Relaxed structures from a DFT study of the asymmetric 64° grain boundary (-2 1 -15)/(6 -3 5) in D022 Al3Ti

They can include metastable forms and reference structures, such as a clean host or a free molecule. Learned potentials proposed many of the starting structures, and made any amorphous part.

A form of the boundary (168 Al and 56 Ti atoms), relaxed in r2SCAN:
224
Lattice="8.5522 0 0.0024 4.2761 13.5295 0.0137 1.6763 5.7114 30.9709" pbc="T T T"
Al 5.576 0.404 0.135
Al 4.708 7.576 0.278
Al 8.122 1.212 0.395
Ti 7.271 8.387 0.563
Al 2.119 2.036 0.65
Al 9.845 9.201 0.837
Al 4.695 2.848 0.894
Ti 3.868 10.01 1.114
Al 7.257 3.65 1.195
Al 6.43 10.819 1.383
Al 9.81 4.469 1.465
Al 3.835 5.281 1.732
Ti 8.999 11.634 1.652
Al 11.569 12.427 1.922
Al 6.405 6.087 2.029
Ti 5.565 13.252 2.178
Al 3.845 0.556 2.315
Al 8.96 6.919 2.297
Al 3.001 7.73 2.584
Ti 6.447 1.32 2.663
Al 5.558 8.515 2.881
Al 8.969 2.154 2.964
Ti 2.952 2.991 3.177
Al 8.122 9.361 3.156
Al 5.55 3.788 3.401
Al 10.706 10.162 3.425
Al 4.747 10.944 3.699
Ti 8.078 4.58 3.823
Al 2.079 5.463 3.938
Al 7.306 11.845 3.935
Al 9.913 12.618 4.229
Ti 4.687 6.203 4.385
Al 12.475 13.337 4.542
Al 7.261 7.037 4.589
Al 4.672 1.47 4.659
Ti 9.835 7.919 4.829
Al 6.413 14.304 4.75
Al 7.295 2.165 5.237
Al 3.846 8.717 5.197
Al 3.732 3.905 5.512
Ti 6.417 9.364 5.523
Al 1.13 3.211 5.588
Al 8.917 10.44 5.683
Al 6.418 4.643 5.957
Ti 11.547 11.223 6.212
Al 5.709 11.795 6.199
Al 8.846 5.749 6.345
Al 2.867 6.384 6.4
Ti 8.214 13.124 6.519
Al 5.288 2.232 6.994
Al 5.754 7.131 7.06
Al 10.48 8.857 7.245
Ti 5.092 14.037 7.211
Al 2.702 2.45 7.602
Ti 4.5 4.737 7.837
Al 11.018 13.721 7.809
Al 4.753 9.731 7.903
Al 7.465 9.36 8.028
Al 9.534 11.513 8.16
Al 8.555 2.82 8.28
Ti 1.72 5.035 8.523
Al 6.856 12.08 8.745
Al 7.524 5.395 8.846
Al 3.54 7.264 8.792
Ti 8.594 14.296 9.055
Al 4.197 12.158 9.253
Al 6.043 3.074 9.352
Al 9.424 7.567 9.42
Ti 11.146 9.88 9.579
Al 5.965 14.547 9.764
Al 3.404 3.329 10.03
Al 6.791 7.844 10.208
Ti 5.153 5.615 10.261
Al 8.563 10.172 10.337
Al 10.308 12.493 10.495
Ti 11.935 14.777 10.505
Al 9.352 3.566 10.732
Ti 5.948 10.44 10.931
Al 2.547 5.832 10.954
Al 4.28 8.159 11.106
Al 7.686 12.747 11.244
Al 9.415 15.045 11.476
Ti 8.497 6.105 11.621
Al 6.853 3.844 11.685
Al 10.237 8.418 11.834
Al 3.438 10.721 11.948
Al 5.089 13 11.972
Ti 6.823 15.318 12.224
Al 4.269 4.086 12.448
Al 5.995 6.4 12.604
Al 7.677 8.692 12.611
Ti 9.407 10.985 12.77
Al 11.123 13.292 12.912
Al 12.812 15.572 13.026
Al 1.679 4.345 13.183
Ti 3.416 6.656 13.35
Al 5.135 8.974 13.485
Al 6.809 11.254 13.501
Al 8.536 13.543 13.698
Ti 10.263 15.854 13.894
Al 7.703 4.644 14.057
Al 9.385 6.926 14.118
Al 11.115 9.234 14.261
Ti 4.267 11.531 14.395
Al 5.957 13.808 14.471
Al 7.675 16.118 14.657
Al 5.127 4.909 14.847
Ti 6.844 7.22 14.994
Al 8.531 9.495 15.059
Al 10.249 11.79 15.193
Al 11.968 14.101 15.352
Ti 0.842 2.87 15.483
Al 2.545 5.169 15.613
Al 4.265 7.479 15.772
Al 5.982 9.774 15.906
Ti 7.669 12.05 15.971
Al 9.387 14.361 16.118
Al 6.838 3.152 16.308
Al 8.556 5.462 16.494
Ti 10.246 7.738 16.57
Al 3.398 10.036 16.704
Al 5.128 12.344 16.847
Al 6.811 14.626 16.909
Ti 4.25 3.416 17.071
Al 5.977 5.726 17.268
Al 7.705 8.016 17.464
Al 9.379 10.295 17.48
Ti 11.098 12.614 17.615
Al 12.834 14.925 17.782
Al 1.701 3.698 17.939
Al 3.39 5.977 18.053
Ti 5.106 8.284 18.195
Al 6.836 10.578 18.354
Al 8.518 12.869 18.361
Al 10.244 15.184 18.517
Ti 7.69 3.952 18.741
Al 9.424 6.27 18.993
Al 11.076 8.548 19.018
Al 4.276 10.851 19.132
Ti 6.016 13.165 19.344
Al 7.66 15.426 19.28
Al 5.098 4.225 19.489
Al 6.827 6.523 19.721
Al 10.233 11.11 19.859
Ti 8.565 8.83 20.034
Al 11.966 13.438 20.011
Al 5.161 15.703 20.234
Ti 2.578 4.493 20.46
Al 4.205 6.777 20.47
Al 5.95 9.098 20.628
Ti 9.361 13.655 20.704
Al 7.722 11.426 20.757
Al 11.109 15.941 20.935
Al 8.548 4.723 21.201
Ti 3.368 9.39 21.386
Al 5.089 11.702 21.545
Al 8.471 16.196 21.613
Al 10.316 7.112 21.712
Ti 5.92 4.973 21.91
Al 6.989 13.875 22.12
Al 7.657 7.19 22.22
Al 10.973 12.005 22.173
Ti 12.794 14.234 22.442
Al 5.958 16.45 22.685
Al 4.979 7.756 22.805
Al 7.048 9.91 22.937
Al 9.76 9.539 23.062
Ti 10.013 14.533 23.128
Al 3.495 5.549 23.156
Al 11.811 16.82 23.363
Al 4.033 10.413 23.72
Ti 9.421 5.233 23.754
Al 8.759 12.139 23.905
Al 9.225 17.037 23.971
Ti 6.299 6.146 24.447
Al 11.646 12.885 24.566
Al 5.667 13.52 24.62
Al 8.804 7.475 24.766
Ti 2.966 8.046 24.753
Al 8.095 14.627 25.008
Al 5.597 8.83 25.282
Ti 8.096 9.905 25.442
Al 13.383 16.059 25.377
Al 10.782 15.364 25.453
Al 7.219 17.105 25.728
Al 10.667 10.553 25.768
Ti 4.678 11.35 26.136
Al 8.1 4.966 26.215
Al 9.841 17.799 26.306
Al 2.038 5.932 26.423
Al 7.252 12.233 26.376
Ti 9.826 13.067 26.58
Al 4.6 6.651 26.736
Al 7.207 7.425 27.03
Al 12.434 13.807 27.027
Ti 6.435 14.69 27.142
Al 9.766 8.326 27.266
Al 3.808 9.108 27.54
Al 8.963 15.482 27.564
Al 6.391 9.909 27.809
Ti 11.562 16.278 27.788
Al 5.545 17.116 28.001
Al 8.955 10.755 28.084
Ti 8.066 17.95 28.302
Al 11.512 11.54 28.381
Al 5.553 12.351 28.668
Al 10.669 18.713 28.65
Ti 8.949 6.018 28.788
Al 8.108 13.182 28.936
Al 2.944 6.843 29.043
Al 10.678 13.989 29.233
Ti 5.514 7.636 29.313
Al 4.703 14.801 29.5
Al 8.083 8.451 29.582
Al 7.256 15.619 29.77
Ti 10.645 9.259 29.851
Al 4.668 10.068 30.128
Al 9.818 16.422 30.071
Al 12.394 17.234 30.315
Ti 7.242 10.883 30.402
Al 6.391 18.057 30.57
Al 9.805 11.694 30.687
Al 8.937 18.866 30.83
Ti 3.814 12.476 30.971

A form of the boundary (174 Al and 58 Ti atoms), relaxed in r2SCAN:
232
Lattice="8.5522 0 -0.0094 4.2761 13.5295 -0.0092 0.8185 3.3682 32.0316" pbc="T T T"
Al 2.138 6.765 0
Al 5.554 0.405 0.115
Ti 4.699 7.573 0.268
Al 8.127 1.212 0.388
Al 7.266 8.386 0.554
Al 2.135 2.02 0.666
Ti 9.833 9.192 0.818
Al 4.699 2.841 0.925
Al 3.85 10.017 1.088
Al 7.271 3.662 1.184
Ti 6.42 10.82 1.365
Al 9.837 4.465 1.47
Al 8.983 11.623 1.626
Al 3.835 5.279 1.745
Ti 11.554 12.451 1.912
Al 6.412 6.11 2.017
Al 5.575 13.243 2.182
Al 8.987 6.901 2.307
Ti 3.853 0.521 2.449
Al 6.414 1.367 2.594
Al 2.99 7.726 2.559
Al 5.572 8.56 2.85
Ti 9.008 2.141 2.959
Al 8.113 9.343 3.142
Al 2.979 2.973 3.195
Al 10.687 10.156 3.381
Ti 5.538 3.81 3.452
Al 8.15 4.64 3.689
Al 4.698 10.981 3.672
Al 7.27 11.765 3.965
Ti 2.122 5.393 4.096
Al 9.81 12.591 4.115
Al 4.667 6.295 4.215
Al 12.461 13.436 4.489
Ti 7.286 7.046 4.712
Al 2.196 0.631 4.833
Al 9.841 7.856 4.805
Al 4.671 1.565 4.892
Al 7.263 2.352 4.924
Ti 3.825 8.771 5.111
Al 6.389 9.55 5.447
Al 1.331 3.053 5.542
Al 3.774 3.938 5.713
Ti 8.951 10.18 5.726
Al 6.355 4.77 5.782
Al 11.421 11.355 5.893
Al 9.235 5.551 6.527
Ti 5.639 12.037 6.476
Al 8.373 12.596 6.505
Al 5.383 7.248 6.66
Al 6.264 0.831 6.871
Al 2.638 7.52 7.118
Al 7.87 3.186 7.266
Ti 3.424 1.419 7.45
Al 8.406 7.982 7.521
Al 4.506 9.714 7.489
Al 5.21 3.432 7.865
Ti 10.306 10.144 8.134
Al 0.811 1.14 8.153
Ti 6.916 5.634 8.159
Al 7.517 10.626 8.288
Al 12.053 12.494 8.307
Al 2.409 3.732 8.359
Al 4.22 5.908 8.76
Al 9.45 12.916 9.014
Al 6.109 8.21 9.059
Ti 6.872 1.786 9.31
Ti 10.146 6.282 9.306
Al 8.528 4.055 9.618
Al 6.802 13.093 9.576
Al 3.373 8.498 9.721
Ti 5.132 10.786 9.792
Al 4.239 1.936 10.005
Al 5.962 4.264 10.354
Al 9.318 8.791 10.391
Ti 7.679 6.569 10.54
Al 11.099 11.105 10.55
Al 4.296 13.453 10.691
Ti 1.672 2.233 10.751
Al 3.314 4.519 11.021
Al 5.097 6.801 11.239
Ti 8.506 11.383 11.225
Al 6.819 9.119 11.381
Al 10.246 13.712 11.492
Al 7.693 2.475 11.747
Al 9.388 4.851 11.937
Ti 2.51 7.082 11.987
Al 4.23 9.38 12.103
Al 5.977 11.688 12.164
Al 7.651 13.977 12.236
Ti 5.077 2.77 12.463
Al 6.817 5.055 12.75
Al 8.529 7.391 12.864
Al 10.212 9.66 12.854
Ti 11.949 11.965 12.99
Al 5.112 14.264 13.144
Al 2.52 3.009 13.301
Al 4.219 5.305 13.469
Ti 5.951 7.622 13.626
Al 7.677 9.958 13.74
Al 9.366 12.236 13.769
Al 11.084 14.523 13.968
Ti 8.529 3.297 14.171
Al 1.681 5.599 14.332
Al 3.374 7.893 14.394
Al 5.098 10.213 14.499
Ti 6.812 12.515 14.617
Al 8.513 14.797 14.76
Al 5.944 3.548 14.955
Al 7.67 5.869 15.133
Ti 9.375 8.187 15.244
Al 11.074 10.478 15.284
Al 4.24 12.773 15.432
Al 5.952 15.077 15.605
Ti 3.383 3.834 15.783
Al 5.085 6.118 15.898
Al 6.806 8.444 16.017
Al 8.527 10.769 16.136
Ti 10.229 13.053 16.251
Al 7.659 1.81 16.428
Al 9.371 4.114 16.602
Al 2.538 6.409 16.749
Ti 4.236 8.7 16.789
Al 5.942 11.018 16.9
Al 7.668 13.339 17.079
Al 5.098 2.09 17.274
Ti 6.8 4.372 17.416
Al 8.513 6.675 17.535
Al 10.237 8.994 17.639
Al 11.93 11.288 17.702
Ti 5.083 13.59 17.863
Al 2.527 2.364 18.065
Al 4.245 4.651 18.265
Al 5.934 6.929 18.293
Ti 7.66 9.265 18.407
Al 9.392 11.582 18.564
Al 11.092 13.878 18.732
Al 8.499 2.623 18.889
Ti 1.663 4.922 19.044
Al 3.399 7.227 19.18
Al 5.082 9.496 19.169
Al 6.794 11.832 19.284
Ti 8.535 14.118 19.57
Al 5.96 2.91 19.798
Al 7.635 5.199 19.87
Al 9.381 7.507 19.93
Ti 11.101 9.805 20.047
Al 4.224 12.036 20.096
Al 5.918 14.412 20.286
Al 3.366 3.175 20.541
Al 6.792 7.768 20.652
Ti 5.105 5.504 20.809
Al 8.515 10.086 20.794
Al 10.297 12.368 21.013
Al 9.315 3.434 21.343
Ti 11.939 14.654 21.282
Al 2.513 5.782 21.484
Ti 5.933 10.318 21.494
Al 4.294 8.096 21.643
Al 7.65 12.623 21.679
Al 9.373 14.951 22.028
Ti 8.48 6.101 22.241
Al 10.239 8.389 22.313
Al 5.083 12.832 22.416
Al 6.809 3.794 22.457
Ti 3.465 10.605 22.728
Ti 6.74 15.102 22.724
Al 4.161 3.971 23.02
Al 7.502 8.678 22.975
Al 9.392 10.979 23.273
Al 1.559 4.393 23.726
Al 6.094 6.261 23.745
Al 11.202 13.155 23.675
Ti 3.306 6.743 23.899
Ti 6.696 11.253 23.874
Al 12.801 15.747 23.88
Al 8.401 13.455 24.169
Al 9.105 7.173 24.545
Al 5.205 8.905 24.513
Ti 10.188 15.468 24.583
Al 5.742 13.701 24.768
Al 10.973 9.367 24.916
Al 7.347 16.056 25.163
Al 8.229 9.639 25.374
Al 5.239 4.291 25.528
Al 4.377 11.336 25.507
Ti 7.973 4.85 25.557
Al 2.19 5.532 26.141
Ti 4.661 6.707 26.308
Al 7.257 12.117 26.251
Al 9.837 12.949 26.32
Al 12.28 13.835 26.491
Al 7.222 7.337 26.587
Ti 9.786 8.116 26.923
Al 6.349 14.536 27.109
Al 8.94 15.322 27.141
Al 3.77 9.032 27.228
Al 11.416 16.256 27.2
Ti 6.325 9.841 27.322
Al 1.151 3.451 27.545
Al 8.944 10.592 27.819
Al 3.801 4.296 27.919
Ti 11.489 11.494 27.938
Al 6.341 5.122 28.068
Al 5.462 12.247 28.345
Al 8.913 5.906 28.362
Ti 8.073 13.077 28.582
Al 2.924 6.731 28.653
Al 10.632 13.914 28.839
Al 5.499 7.544 28.891
Ti 4.603 14.747 29.074
Al 8.039 8.327 29.183
Al 7.197 15.521 29.44
Al 10.622 9.161 29.475
Ti 9.758 16.366 29.585
Al 4.625 9.986 29.726
Al 8.037 3.644 29.851
Al 7.199 10.777 30.017
Ti 2.058 4.436 30.121
Al 9.776 11.608 30.288
Al 4.628 5.264 30.407
Al 3.774 12.422 30.564
Ti 7.191 6.067 30.669
Al 9.762 6.871 30.945
Al 6.34 13.225 30.85
Al 8.913 14.046 31.109
Ti 3.778 7.695 31.215
Al 11.477 14.868 31.368
Al 6.346 8.501 31.48
Al 5.484 15.675 31.645
Ti 8.912 9.314 31.765
Al 8.057 16.482 31.918

A form of the boundary (171 Al and 57 Ti atoms), relaxed in r2SCAN:
228
Lattice="8.5522 0 0.003 4.2761 13.5295 -0.0134 -4.2281 1.1033 31.4233" pbc="T T T"
Ti 4.276 0 0
Al 3.437 7.168 0.14
Al 6.844 0.812 0.285
Al 5.988 7.977 0.407
Ti 0.857 1.623 0.551
Al 8.536 8.8 0.658
Al 3.429 2.44 0.824
Al 11.109 9.611 0.908
Ti 6.002 3.245 1.1
Al 5.12 10.409 1.201
Al 8.563 4.062 1.366
Al 7.67 11.226 1.466
Ti 2.586 4.882 1.639
Al 10.252 12.045 1.746
Al 5.161 5.667 1.924
Al 4.268 12.837 2.019
Ti 7.703 6.492 2.187
Al 2.547 0.153 2.28
Al 10.258 7.335 2.327
Al 5.138 0.972 2.577
Ti 4.314 8.094 2.695
Al 7.686 1.735 2.855
Al 6.84 8.92 2.989
Al 1.699 2.605 3.106
Ti 9.366 9.768 3.202
Al 4.295 3.398 3.402
Al 3.418 10.549 3.436
Al 6.893 4.159 3.691
Ti 5.948 11.334 3.808
Al 9.421 5.111 3.915
Al 8.496 12.246 3.919
Al 3.512 5.849 4.223
Ti 11.118 12.959 4.389
Al 0.862 0.233 4.546
Al 6.087 6.536 4.558
Al 2.531 8.221 4.695
Ti 3.373 1.184 4.816
Al 8.527 7.604 4.821
Al 5.962 1.905 5.193
Al 5.225 8.917 5.311
Ti 8.544 2.522 5.424
Al 2.512 3.691 5.568
Al 10.144 10.647 5.578
Al 7.509 10.244 5.773
Al 4.385 11.419 6.004
Ti 5.233 4.412 6.227
Al 7.952 4.87 6.24
Al 9.211 13.083 6.368
Ti 1.787 6.279 6.543
Al 6.596 13.075 6.736
Al 3.177 8.886 7.028
Al -0.472 0.323 7.221
Al 4.117 2.004 7.208
Ti 7.195 7.073 7.21
Al 9.132 8.938 7.535
Ti 1.39 2.464 7.799
Al 10.956 11.48 7.835
Al 4.612 6.82 7.852
Al 7.125 2.856 8.019
Al 3.15 4.631 8.148
Al 6.384 9.389 8.251
Ti 8.25 11.547 8.424
Al 5.69 0.386 8.749
Al 0.502 5.083 8.731
Al 5.545 11.916 9.011
Ti 2.217 7.361 9.071
Al 3.026 0.608 9.32
Al 6.377 5.252 9.28
Al 3.884 9.677 9.348
Ti 4.77 2.969 9.546
Al 8.132 7.566 9.749
Al 0.411 0.95 10.017
Al 9.844 9.878 9.97
Ti 3.054 12.223 10.195
Al 2.171 3.203 10.279
Al 3.927 5.557 10.483
Ti 5.56 7.846 10.488
Al 7.275 10.151 10.701
Ti -0.432 3.508 10.905
Al 9.005 12.416 10.884
Al 6.477 1.229 11.054
Al 1.31 5.804 11.228
Al 3.036 8.107 11.465
Al 4.768 10.452 11.64
Ti 6.415 12.701 11.613
Al 3.866 1.462 11.767
Al 5.615 3.793 11.908
Al 7.269 6.072 11.968
Ti 9 8.37 12.206
Al 2.171 10.676 12.391
Al 1.292 1.747 12.535
Al 3.899 13.008 12.532
Ti 3.033 4.044 12.72
Al 4.745 6.362 12.884
Al 6.44 8.637 13.006
Al 8.144 10.934 13.146
Ti 9.869 13.246 13.299
Al -1.24 2.044 13.435
Al 0.442 4.322 13.475
Al 2.164 6.609 13.682
Ti 3.888 8.926 13.858
Al 5.605 11.232 14.016
Al 7.289 13.518 14.069
Al 4.735 2.293 14.197
Ti 6.446 4.6 14.339
Al 8.149 6.885 14.468
Al 1.309 9.18 14.651
Al 3.03 11.496 14.801
Ti 4.742 13.808 14.931
Al 2.155 2.561 14.986
Al 3.875 4.852 15.148
Al 5.591 7.17 15.31
Ti 7.303 9.464 15.47
Al 9.004 11.75 15.578
Al 2.167 14.064 15.7
Al -0.393 2.849 15.848
Ti 1.308 5.134 15.955
Al 3.02 7.428 16.116
Al 4.736 9.747 16.278
Al 6.456 12.037 16.44
Ti 3.869 0.79 16.495
Al 5.581 3.102 16.625
Al 7.302 5.418 16.775
Al 0.462 7.713 16.958
Ti 2.165 9.998 17.087
Al 3.876 12.305 17.229
Al 1.322 1.08 17.357
Al 3.006 3.366 17.41
Ti 4.723 5.672 17.568
Al 6.447 7.99 17.744
Al 8.169 10.276 17.951
Al 9.851 12.554 17.991
Ti -1.258 1.352 18.127
Al 0.468 3.665 18.28
Al 2.171 5.961 18.42
Al 3.867 8.236 18.542
Ti 5.579 10.555 18.706
Al 4.712 1.591 18.894
Al 7.319 12.851 18.891
Al 6.44 3.923 19.035
Ti -0.389 6.228 19.22
Al 1.342 8.526 19.458
Al 2.996 10.805 19.518
Al 4.745 13.136 19.659
Ti 2.196 1.898 19.813
Al 3.843 4.146 19.786
Al 5.575 6.491 19.961
Al 7.301 8.794 20.198
Al 2.134 13.369 20.372
Al -0.394 2.182 20.542
Ti 9.043 11.09 20.521
Al 1.336 4.447 20.725
Ti 3.051 6.753 20.938
Al 4.684 9.041 20.943
Al 6.44 11.396 21.147
Ti 5.557 2.376 21.231
Al 8.2 13.648 21.409
Al -1.233 4.72 21.456
Al 0.479 7.033 21.677
Ti 3.841 11.63 21.88
Al 4.727 4.921 22.078
Al 2.234 9.346 22.146
Al 5.585 13.99 22.106
Al 3.066 2.683 22.415
Ti 6.394 7.237 22.355
Al 8.109 9.515 22.695
Al 2.921 14.213 22.677
Ti 0.361 3.051 23.002
Al 2.227 5.209 23.175
Al 5.461 9.967 23.278
Al 1.486 11.743 23.407
Al -2.345 3.118 23.591
Al 3.999 7.778 23.574
Ti 7.221 12.134 23.627
Al -0.521 5.66 23.891
Ti 1.416 7.526 24.216
Al 4.494 12.594 24.218
Al 9.083 14.276 24.205
Al 5.434 5.712 24.398
Al 2.015 1.523 24.69
Ti 6.824 8.319 24.883
Al -0.6 1.516 25.058
Al 0.659 9.729 25.186
Ti 3.378 10.186 25.199
Al 4.226 3.179 25.422
Al 1.102 4.355 25.653
Al -1.533 3.951 25.848
Al 6.099 10.908 25.858
Ti 0.067 12.077 26.002
Al 3.386 5.681 26.115
Al 2.649 12.694 26.233
Al 0.084 6.994 26.605
Ti 5.238 13.414 26.61
Al 6.08 6.377 26.731
Al 2.524 8.063 26.868
Al 7.749 14.365 26.88
Ti -2.507 1.639 27.037
Al 5.1 8.75 27.203
Al 0.115 2.353 27.507
Al -0.81 9.487 27.511
Ti 2.663 3.264 27.618
Al 1.718 10.439 27.735
Al 5.193 4.05 27.99
Al 4.316 11.2 28.024
Ti -0.755 4.83 28.224
Al 6.912 11.993 28.32
Al 1.771 5.678 28.437
Al 0.925 12.863 28.571
Ti 4.297 6.505 28.731
Al 3.473 13.626 28.849
Al -1.647 7.263 29.099
Al 6.064 14.445 29.146
Ti 0.908 8.106 29.239
Al 4.344 1.762 29.407
Al 3.45 8.931 29.502
Al -1.641 2.554 29.68
Ti 6.025 9.716 29.787
Al 0.942 3.373 29.96
Al 0.048 10.536 30.06
Al 3.491 4.189 30.225
Ti 2.609 11.353 30.326
Al -2.498 4.987 30.518
Al 5.182 12.158 30.602
Al 0.075 5.798 30.768
Ti 7.754 12.976 30.875
Al 2.624 6.622 31.019
Al 1.767 13.787 31.141
Al 5.174 7.43 31.286

A form of the boundary (171 Al and 57 Ti atoms), relaxed in r2SCAN:
228
Lattice="8.5522 0 -0.0073 4.2761 13.5295 -0.0017 -0.0081 -1.319 31.2771" pbc="T T T"
Al 2.138 6.765 0
Al 5.552 0.404 0.122
Ti 4.696 7.578 0.279
Al 8.126 1.219 0.391
Al 7.27 8.382 0.558
Al 2.132 2.029 0.658
Ti 9.838 9.194 0.84
Al 4.694 2.847 0.91
Al 3.854 10.014 1.1
Al 7.272 3.664 1.184
Ti 6.427 10.814 1.376
Al 9.832 4.464 1.47
Al 8.985 11.621 1.634
Al 3.843 5.284 1.734
Ti 11.541 12.44 1.903
Al 6.413 6.1 2.013
Al 5.568 13.25 2.127
Al 8.978 6.901 2.317
Ti 3.847 0.522 2.42
Al 6.399 1.369 2.591
Al 2.975 7.726 2.583
Al 5.57 8.542 2.868
Ti 8.994 2.151 2.952
Al 2.999 2.981 3.17
Al 8.129 9.326 3.157
Al 10.695 10.165 3.435
Ti 5.549 3.807 3.453
Al 8.123 4.628 3.714
Al 4.722 10.963 3.673
Al 7.285 11.747 3.953
Ti 2.114 5.386 4.11
Al 4.661 6.276 4.226
Al 9.812 12.609 4.19
Al 8.108 -0.154 4.346
Al 2.255 0.658 4.654
Ti 7.257 7.04 4.672
Al 9.835 7.841 4.883
Al 4.725 1.506 4.955
Al 7.195 2.321 5.003
Ti 3.836 8.739 5.18
Al 6.422 9.556 5.445
Al 1.331 3.191 5.475
Al 3.818 3.845 5.685
Al 6.325 4.765 5.825
Ti 8.999 10.215 5.827
Al 11.493 11.302 5.966
Al 0.462 0.984 6.439
Al 8.954 5.579 6.413
Ti 5.573 12.035 6.353
Al 8.26 12.668 6.544
Al 2.939 6.236 6.592
Al 5.436 7.321 6.698
Ti 6.404 0.435 6.885
Al 8.171 8.027 7.311
Ti 3.173 1.5 7.357
Al 7.816 3.207 7.385
Al 10.766 8.56 7.415
Al 4.58 9.859 7.588
Al 5.184 3.356 7.926
Al 7.25 10.612 8.049
Ti 6.903 5.791 8.196
Al 9.957 10.896 8.314
Al 12.246 12.52 8.528
Al 2.493 3.831 8.609
Ti 0.827 1.57 8.835
Al 4.326 6.004 8.881
Al 6.16 8.283 9.123
Al 5.101 -0.335 9.236
Ti 10.24 6.468 9.369
Al 6.839 1.66 9.466
Al 8.586 4.107 9.672
Al 2.497 -0.301 9.802
Al 3.425 8.694 9.827
Ti 5.308 10.794 9.981
Ti 4.196 2.04 10.149
Al 5.973 4.31 10.359
Al 7.77 6.616 10.548
Al 9.433 8.953 10.542
Ti 11.08 11.253 10.783
Al 8.594 -0.067 10.979
Al 1.72 2.301 11.137
Al 3.386 4.629 11.117
Ti 5.159 6.965 11.293
Al 8.417 11.486 11.292
Al 6.874 9.206 11.587
Al 5.97 0.268 11.713
Ti 7.713 2.58 11.877
Al 2.54 7.199 12.038
Al 9.418 4.902 12.05
Al 4.252 9.517 12.275
Al 3.387 0.52 12.463
Ti 5.985 11.788 12.473
Al 5.108 2.831 12.611
Al 6.838 5.17 12.802
Ti 8.54 7.48 12.949
Al 10.21 9.757 13.026
Al 11.941 12.043 13.215
Al 0.857 0.825 13.383
Ti 2.562 3.153 13.489
Al 4.256 5.445 13.572
Al 5.978 7.732 13.779
Al 7.692 10.046 13.949
Ti 9.358 12.315 13.946
Al 6.826 1.1 14.134
Al 8.549 3.394 14.314
Al 10.256 5.718 14.423
Ti 3.395 8.001 14.526
Al 5.115 10.298 14.72
Al 4.246 1.357 14.917
Al 6.84 12.607 14.87
Ti 5.961 3.672 15.041
Al 7.683 5.974 15.246
Al 9.388 8.277 15.371
Al 11.08 10.561 15.475
Ti 8.535 -0.657 15.631
Al 1.741 1.65 15.794
Al 3.432 3.934 15.897
Al 5.137 6.236 16.022
Ti 6.859 8.538 16.227
Al 5.98 -0.397 16.398
Al 8.574 10.854 16.351
Al 7.705 1.913 16.549
Ti 9.426 4.209 16.743
Al 2.564 6.492 16.845
Al 4.271 8.816 16.955
Al 5.994 11.111 17.134
Ti 3.462 -0.105 17.322
Al 5.128 2.165 17.319
Al 6.842 4.478 17.489
Al 8.564 6.765 17.696
Ti 10.258 9.058 17.779
Al 11.963 11.385 17.885
Al 0.88 0.167 18.053
Al 2.611 2.454 18.242
Ti 4.28 4.731 18.319
Al 5.982 7.04 18.466
Al 7.713 9.379 18.657
Ti 6.835 0.423 18.795
Al 9.433 11.69 18.805
Al 8.568 2.694 18.994
Al 10.28 5.012 19.23
Al 3.402 7.308 19.218
Ti 5.108 9.631 19.392
Al 6.85 11.943 19.555
Al 5.946 3.004 19.681
Al 4.403 0.725 19.976
Ti 7.661 5.246 19.975
Al 11.1 9.909 20.131
Al 9.434 7.581 20.151
Al 4.226 12.278 20.29
Ti 1.74 0.957 20.485
Al 3.387 3.257 20.726
Al 5.05 5.594 20.72
Al 6.847 7.9 20.909
Ti 8.624 10.171 21.119
Ti 7.513 1.416 21.287
Al 9.395 3.516 21.441
Al 10.323 12.511 21.466
Al 4.234 8.104 21.597
Al 5.981 10.551 21.802
Ti 2.58 5.743 21.899
Al 7.719 12.545 22.032
Al 6.661 3.928 22.145
Al 8.494 6.207 22.387
Ti 11.993 10.64 22.433
Al 0.575 -0.31 22.74
Al 10.328 8.379 22.659
Al 2.863 1.315 22.954
Ti 5.917 6.419 23.072
Al 5.57 1.599 23.219
Al 7.637 8.854 23.342
Al 8.24 2.351 23.68
Al 2.054 3.65 23.853
Al 5.005 9.003 23.883
Ti 9.647 10.711 23.911
Al 4.649 4.183 23.957
Ti 6.416 11.776 24.383
Al 7.384 4.889 24.57
Al 4.56 -0.458 24.724
Al 9.881 5.974 24.676
Al 12.358 11.227 24.829
Ti 7.248 0.175 24.915
Al 3.866 6.632 24.855
Al 1.327 0.909 25.302
Ti 3.821 1.996 25.441
Al 6.495 7.446 25.443
Al 9.002 8.366 25.583
Al 6.398 2.654 25.823
Al 11.49 9.019 25.793
Ti 8.984 3.472 26.089
Al 5.626 9.89 26.265
Al 8.096 10.705 26.313
Al 2.985 4.369 26.385
Ti 5.563 5.17 26.596
Al 10.565 11.553 26.614
Al 4.712 12.365 26.922
Al 8.159 5.934 27.042
Al 3.008 -0.399 27.078
Ti 10.707 6.825 27.158
Al 5.535 0.463 27.315
Al 8.098 1.248 27.595
Al 4.697 7.582 27.554
Al 2.125 2.045 27.833
Ti 7.271 8.403 27.815
Al 4.691 2.885 28.111
Al 9.821 9.23 28.098
Ti 3.826 10.059 28.316
Al 7.251 3.668 28.4
Al 9.846 4.485 28.685
Al 6.421 10.841 28.677
Ti 8.973 11.689 28.849
Al 3.842 5.309 28.952
Al 7.252 -1.04 29.141
Al 6.407 6.11 29.255
Ti 1.279 -0.23 29.365
Al 8.978 6.927 29.534
Al 3.835 0.589 29.634
Al 2.988 7.747 29.799
Ti 6.393 1.396 29.892
Al 5.548 8.547 30.084
Al 8.966 2.197 30.168
Ti 2.982 3.016 30.428
Al 8.126 9.364 30.359
Al 10.688 10.181 30.61
Al 5.55 3.828 30.71
Al 4.694 10.992 30.877
Ti 8.124 4.633 30.989
Al 7.268 11.807 31.147
